Relaxed surfaces of TeSeBe2 (I-42d)

Miller indices refer to the conventional cell with roughly a = 5.4 Å, c = 10.7 Å. A slab's termination, or an adsorbate's site, needn't be the most stable one. Unless it was free, the lattice is the bulk crystal's, which may come from another functional.

A (110) slab (12 Be, 6 Se and 6 Te atoms), relaxed in r2SCAN:
24
Lattice="6.6238 0 0 -2.2004 6.2476 0 0 0 24.0419" pbc="T T F"
Te 1.145 6.244 7.013
Se 5.499 3.118 7.188
Be -0.876 5.194 7.64
Be 3.578 2.268 7.741
Be -0.001 2.462 9.003
Se 2.145 3.169 9.128
Te 6.559 0.05 9.188
Be 2.079 5.446 9.151
Se 3.255 0.038 11.019
Be 3.196 2.297 10.96
Te 5.476 3.163 11.07
Be -1.096 5.597 11.215
Be 2.216 5.597 12.827
Se 6.567 0.038 13.023
Te 2.164 3.163 12.972
Be -0.116 2.297 13.082
Te 3.248 0.05 14.854
Se 5.457 3.169 14.914
Be -1.233 5.446 14.891
Be 3.311 2.462 15.039
Be 0.266 2.268 16.301
Be 2.436 5.194 16.402
Se 2.187 3.118 16.854
Te -2.167 6.244 17.029

A (102) slab (24 Be, 12 Se and 12 Te atoms), relaxed in r2SCAN:
48
Lattice="5.4129 0 0 0 15.3002 0 0 0 24.0357" pbc="T T F"
Te 5.395 11.41 7.032
Te 0.022 15.296 6.986
Se 0.028 3.897 7.176
Se 5.396 7.655 7.217
Be 4.409 2.054 7.587
Be 4.474 5.753 7.693
Be 4.237 13.38 7.694
Be 4.311 9.433 7.794
Be 1.26 7.759 9.042
Be 1.398 11.448 9.05
Te 2.625 1.911 9.115
Be 1.137 3.844 9.111
Be 1.274 15.185 9.111
Te 2.622 5.754 9.161
Se 2.625 9.556 9.189
Se 2.626 13.366 9.156
Be 4.141 1.9 11.038
Se 5.345 3.821 11.047
Te 5.352 11.469 11.035
Be 3.983 13.484 10.978
Se 5.35 15.288 10.987
Te 5.348 7.654 11.1
Be 3.833 9.565 11.128
Be 3.991 5.633 11.191
Be 1.284 3.917 12.845
Te 2.641 1.897 12.936
Be 1.127 15.286 12.907
Se 2.638 5.729 12.988
Be 1.434 7.651 12.998
Se 2.644 9.563 13.049
Te 2.646 13.382 13
Be 1.277 11.367 13.057
Se 5.332 15.294 14.847
Te 5.328 3.796 14.875
Be 3.844 5.707 14.925
Te 5.331 7.639 14.921
Be 3.981 9.666 14.925
Se 5.332 11.485 14.879
Be 3.967 1.792 14.993
Be 4.105 13.403 14.986
Be 1.604 0.118 16.242
Be 1.767 3.797 16.343
Be 1.53 11.471 16.341
Be 1.703 7.496 16.449
Se 2.689 1.896 16.819
Se 2.735 5.654 16.859
Te 2.729 9.555 17.049
Te 2.688 13.441 17.004

A (103) slab (32 Be, 16 Se and 16 Te atoms), relaxed in r2SCAN with the first 22 atoms held:
64
Lattice="10.1229 0 0 2.8944 10.4317 0 0 0 26.2595" pbc="T T F"
Se 10.835 2.611 11.255
Se 12.283 7.827 11.255
Be 2.841 3.268 11.63
Be 4.288 8.484 11.63
Se 4.327 1.608 12.005
Se 5.774 6.824 12.005
Be 6.375 2.444 12.463
Be 7.822 7.66 12.463
Te 7.941 0.605 12.755
Te 9.388 5.821 12.755
Be 10.15 1.553 13.13
Be 11.597 6.769 13.13
Te 2.88 4.818 13.505
Te 4.327 10.034 13.505
Be 3.722 0.372 13.796
Be 5.169 5.587 13.796
Se 6.494 3.816 14.255
Se 7.941 9.031 14.255
Be 8.623 4.473 14.63
Be 10.07 9.689 14.63
Se 10.108 2.813 15.005
Se 11.555 8.029 15.005
Te 1.248 1.99 7.263
Te 2.941 7.81 7.269
Be 3.246 10.126 7.867
Se 5.075 1.245 8.177
Be 3.389 2.59 8.226
Se 6.562 6.463 8.207
Be 5.053 7.949 8.253
Se 10.124 5.624 8.931
Be 6.961 1.848 8.992
Be 8.475 6.977 9.039
Se 8.637 0.404 9.068
Be 1.976 6.563 9.339
Be 0.491 1.386 9.469
Te 3.523 4.581 9.621
Te 5.058 9.812 9.785
Be 4.411 0.357 10.105
Be 5.778 5.519 10.071
Te 7.242 3.637 10.492
Te 8.677 8.84 10.498
Be 9.573 4.454 10.733
Be 10.978 9.577 10.83
Be 3.456 8.844 15.426
Be 2.014 3.752 15.528
Te 3.585 1.853 15.76
Te 5.054 7.029 15.766
Be 5.782 2.79 16.161
Be 7.26 7.912 16.182
Te 7.19 0.789 16.473
Te 8.722 5.953 16.642
Be 9.652 1.649 16.786
Be 11.071 6.848 16.925
Be 2.876 0.172 17.25
Be 4.289 5.334 17.237
Se 3.605 10.218 17.181
Se 2.168 5.028 17.337
Be 7.798 4.173 18.031
Be 9.137 9.629 18.013
Se 5.67 3.891 18.069
Se 7.069 9.13 18.067
Be 8.906 0.132 18.393
Te 9.331 2.555 18.992
Te 10.872 8.419 18.995
